Relaxed structures from a DFT study of MeNH2 adsorbed on β-Si3N4(0001) with 6.0 NH2 and 6.0 NH per nm²

They can include metastable forms and reference structures, such as a clean host or a free molecule. Learned potentials proposed many of the starting structures, and made any amorphous part.

A slab (CH50N70Si45), relaxed in r2SCAN+rVV10 with the first 60 atoms held:
166
Lattice="13.1581 0 0 -6.5791 11.3953 0 0 0 26" pbc="T T F"
H 10.907 0.976 5
H 6.859 1.361 5
H 1.971 1.461 5
H 4.328 4.775 5
H 0.28 5.159 5
H 8.55 5.26 5
H -2.251 8.573 5
H 6.859 8.957 5
H 1.971 9.058 5
H 4.546 1.866 5.36
H -0.657 2.727 5.36
H 9.268 3.005 5.359
H -2.033 5.664 5.36
H 5.922 6.525 5.36
H 2.689 6.803 5.359
H 4.546 9.463 5.36
H -0.657 10.323 5.36
H -3.89 10.602 5.359
N 8.772 0 6.197
Si 10.487 0.212 6.197
Si 7.731 1.379 6.197
Si 1.52 2.207 6.197
N -0.203 2.392 6.197
N 4.609 2.426 6.197
N 8.752 2.779 6.197
N 2.193 3.798 6.197
Si 3.908 4.011 6.197
Si 1.152 5.177 6.197
Si 8.099 6.006 6.197
N -1.97 6.225 6.197
N 6.376 6.191 6.197
N 2.173 6.577 6.197
N -4.386 7.597 6.197
Si -2.672 7.809 6.197
Si 7.731 8.975 6.197
Si 1.52 9.804 6.197
N -0.203 9.989 6.197
N 4.609 10.023 6.197
N -4.406 10.375 6.197
N 4.386 0 7.649
N 10.985 1.02 7.649
N 1.97 1.372 7.649
N 6.782 1.406 7.649
Si 5.059 1.591 7.649
Si -1.152 2.42 7.649
Si 9.251 3.586 7.649
N -2.193 3.799 7.649
N 4.406 4.818 7.649
N 0.203 5.205 7.649
N 8.549 5.171 7.649
Si -1.52 5.389 7.649
Si 5.427 6.218 7.649
Si 2.672 7.384 7.649
N 4.386 7.597 7.649
N -2.173 8.617 7.649
N 1.97 8.969 7.649
N 6.782 9.003 7.649
Si 5.059 9.188 7.649
Si -1.152 10.017 7.649
Si -3.908 11.183 7.649
N 8.772 0 9.132
Si 10.494 0.201 9.103
Si 7.738 1.39 9.102
Si 1.506 2.208 9.102
N -0.22 2.392 9.096
N 4.617 2.413 9.095
N 8.759 2.792 9.095
N 2.192 3.799 9.129
Si 3.913 3.998 9.101
Si 1.158 5.188 9.103
Si 8.086 6.007 9.102
N -1.963 6.211 9.094
N 6.361 6.191 9.094
N 2.181 6.59 9.094
N -4.386 7.597 9.132
Si -2.665 7.797 9.102
Si 7.738 8.987 9.102
Si 1.506 9.805 9.101
N -0.219 9.989 9.095
N 4.617 10.01 9.095
N -4.399 10.389 9.095
N 4.385 0 10.649
N 10.991 1.002 10.558
N 1.952 1.376 10.556
N 6.795 1.419 10.557
Si 5.075 1.587 10.557
Si -1.162 2.409 10.559
Si 9.246 3.602 10.556
N -2.194 3.798 10.648
N 4.413 4.802 10.554
N 0.214 5.221 10.557
N 8.53 5.175 10.557
Si -1.505 5.385 10.556
Si 5.417 6.207 10.555
Si 2.668 7.399 10.555
N 4.386 7.596 10.649
N -2.167 8.599 10.558
N 1.952 8.972 10.556
N 6.794 9.016 10.557
Si 5.075 9.184 10.557
Si -1.164 10.006 10.556
Si -3.913 11.199 10.557
N -0.157 2.422 11.941
N 4.566 2.453 11.94
N 8.754 2.725 11.939
N -2.023 6.248 11.938
N 6.42 6.215 11.94
N 2.18 6.519 11.937
N -0.157 10.021 11.938
N 4.56 10.048 11.939
N -4.406 10.322 11.94
Si 10.478 0.227 12.021
Si 7.724 1.363 12.019
Si 1.538 2.211 12.019
Si 3.897 4.024 12.014
Si 1.141 5.158 12.022
Si 8.115 6.007 12.02
Si -2.683 7.822 12.02
Si 7.723 8.96 12.02
Si 1.538 9.809 12.015
N 8.773 0.001 12.185
N 2.196 3.799 12.169
N 8.77 7.597 12.185
H 4.14 1.822 12.619
H 9.512 2.678 12.619
H -0.487 3.104 12.625
H -2.446 5.614 12.616
H 2.954 6.454 12.597
H 6.077 6.886 12.626
H 4.149 9.415 12.625
H -3.652 10.281 12.624
H -0.494 10.704 12.616
N 10.916 1.129 13.428
N 6.724 1.291 13.428
N 2.103 1.387 13.43
N 4.329 4.923 13.432
N 0.153 5.088 13.434
N 8.677 5.175 13.427
N -2.239 8.724 13.427
N 6.721 8.891 13.43
N 2.086 8.958 13.421
H -0.546 5.812 13.523
H 1.744 8.009 13.498
H -1.259 8.938 13.549
H 1.785 0.439 13.573
H 11.893 1.349 13.559
H 6.05 2.032 13.558
H 8.37 4.223 13.561
H 5.314 5.092 13.582
H 6.06 9.644 13.562
H 10.488 0.807 14.285
H 7.222 1.088 14.283
H 2.027 1.934 14.277
H 3.879 4.569 14.267
H 0.703 5.003 14.285
H 8.621 5.71 14.283
H -2.658 8.394 14.285
H 7.224 8.689 14.282
H 1.944 9.467 14.284
H 2.765 6.466 14.942
H 0.517 7.208 15.428
N 2.251 6.076 15.727
C 1.255 7.031 16.212
H 2.942 5.906 16.449
H 1.662 8.004 16.519
H 0.728 6.601 17.065

A slab (CH50N70Si45), relaxed in r2SCAN+rVV10 with the first 60 atoms held:
166
Lattice="13.1581 0 0 -6.5791 11.3953 0 0 0 26" pbc="T T F"
H 10.907 0.976 5
H 6.859 1.361 5
H 1.971 1.461 5
H 4.328 4.775 5
H 0.28 5.159 5
H 8.55 5.26 5
H -2.251 8.573 5
H 6.859 8.957 5
H 1.971 9.058 5
H 4.546 1.866 5.36
H -0.657 2.727 5.36
H 9.268 3.005 5.359
H -2.033 5.664 5.36
H 5.922 6.525 5.36
H 2.689 6.803 5.359
H 4.546 9.463 5.36
H -0.657 10.323 5.36
H -3.89 10.602 5.359
N 8.772 0 6.197
Si 10.487 0.212 6.197
Si 7.731 1.379 6.197
Si 1.52 2.207 6.197
N -0.203 2.392 6.197
N 4.609 2.426 6.197
N 8.752 2.779 6.197
N 2.193 3.798 6.197
Si 3.908 4.011 6.197
Si 1.152 5.177 6.197
Si 8.099 6.006 6.197
N -1.97 6.225 6.197
N 6.376 6.191 6.197
N 2.173 6.577 6.197
N -4.386 7.597 6.197
Si -2.672 7.809 6.197
Si 7.731 8.975 6.197
Si 1.52 9.804 6.197
N -0.203 9.989 6.197
N 4.609 10.023 6.197
N -4.406 10.375 6.197
N 4.386 0 7.649
N 10.985 1.02 7.649
N 1.97 1.372 7.649
N 6.782 1.406 7.649
Si 5.059 1.591 7.649
Si -1.152 2.42 7.649
Si 9.251 3.586 7.649
N -2.193 3.799 7.649
N 4.406 4.818 7.649
N 0.203 5.205 7.649
N 8.549 5.171 7.649
Si -1.52 5.389 7.649
Si 5.427 6.218 7.649
Si 2.672 7.384 7.649
N 4.386 7.597 7.649
N -2.173 8.617 7.649
N 1.97 8.969 7.649
N 6.782 9.003 7.649
Si 5.059 9.188 7.649
Si -1.152 10.017 7.649
Si -3.908 11.183 7.649
N 8.772 0 9.129
Si 10.493 0.2 9.102
Si 7.738 1.39 9.101
Si 1.506 2.208 9.102
N -0.219 2.392 9.095
N 4.616 2.413 9.095
N 8.76 2.792 9.095
N 2.192 3.799 9.132
Si 3.913 3.999 9.102
Si 1.159 5.189 9.102
Si 8.085 6.006 9.102
N -1.962 6.211 9.095
N 6.36 6.19 9.095
N 2.181 6.59 9.095
N -4.386 7.597 9.132
Si -2.665 7.797 9.101
Si 7.737 8.988 9.103
Si 1.507 9.804 9.103
N -0.219 9.989 9.094
N 4.617 10.01 9.096
N -4.399 10.389 9.095
N 4.386 0.001 10.649
N 10.99 1.003 10.556
N 1.952 1.376 10.557
N 6.793 1.421 10.554
Si 5.075 1.588 10.556
Si -1.163 2.407 10.557
Si 9.246 3.602 10.557
N -2.193 3.798 10.649
N 4.411 4.8 10.557
N 0.216 5.219 10.558
N 8.531 5.175 10.557
Si -1.504 5.385 10.556
Si 5.415 6.206 10.557
Si 2.667 7.399 10.556
N 4.386 7.596 10.648
N -2.167 8.6 10.555
N 1.951 8.971 10.557
N 6.794 9.018 10.558
Si 5.074 9.184 10.559
Si -1.162 10.006 10.555
Si -3.912 11.199 10.557
N -0.158 2.418 11.94
N 4.566 2.453 11.94
N 8.75 2.728 11.94
N -2.021 6.249 11.938
N 6.421 6.218 11.939
N 2.179 6.52 11.938
N -0.157 10.023 11.938
N 4.56 10.049 11.94
N -4.403 10.321 11.939
Si 10.474 0.227 12.019
Si 7.724 1.363 12.014
Si 1.537 2.208 12.02
Si 3.898 4.024 12.02
Si 1.146 5.161 12.02
Si 8.115 6.007 12.019
Si -2.686 7.823 12.014
Si 7.722 8.961 12.021
Si 1.541 9.805 12.022
N 8.77 0.002 12.169
N 2.194 3.797 12.185
N -4.388 7.597 12.185
H 4.156 1.82 12.626
H 9.509 2.675 12.62
H -0.499 3.092 12.624
H -2.444 5.616 12.616
H 2.939 6.471 12.616
H 6.082 6.898 12.619
H 4.135 9.422 12.625
H -3.65 10.281 12.625
H -0.488 10.726 12.597
N 10.905 1.128 13.43
N 6.729 1.289 13.433
N 2.097 1.375 13.43
N 4.338 4.927 13.427
N 0.143 5.095 13.427
N 8.678 5.177 13.428
N -2.223 8.722 13.422
N 6.722 8.889 13.428
N 2.097 8.984 13.434
H 1.82 8.017 13.525
H -1.23 8.898 13.501
H 1.775 0.427 13.561
H 11.885 1.327 13.573
H 6.091 2.058 13.582
H 8.373 4.223 13.558
H 5.316 5.137 13.562
H -0.532 5.835 13.55
H 6.043 9.626 13.559
H 10.469 0.789 14.277
H 7.261 1.075 14.267
H 2.019 1.912 14.282
H 3.903 4.61 14.283
H 0.637 4.894 14.285
H 8.604 5.711 14.283
H -2.595 8.344 14.283
H 7.214 8.679 14.284
H 1.901 9.503 14.285
H -0.404 10.566 14.947
H 0.084 8.247 15.433
N 0.186 10.315 15.736
C -0.145 8.973 16.215
H -1.195 8.835 16.506
H -0.016 10.996 16.458
H 0.479 8.733 17.077
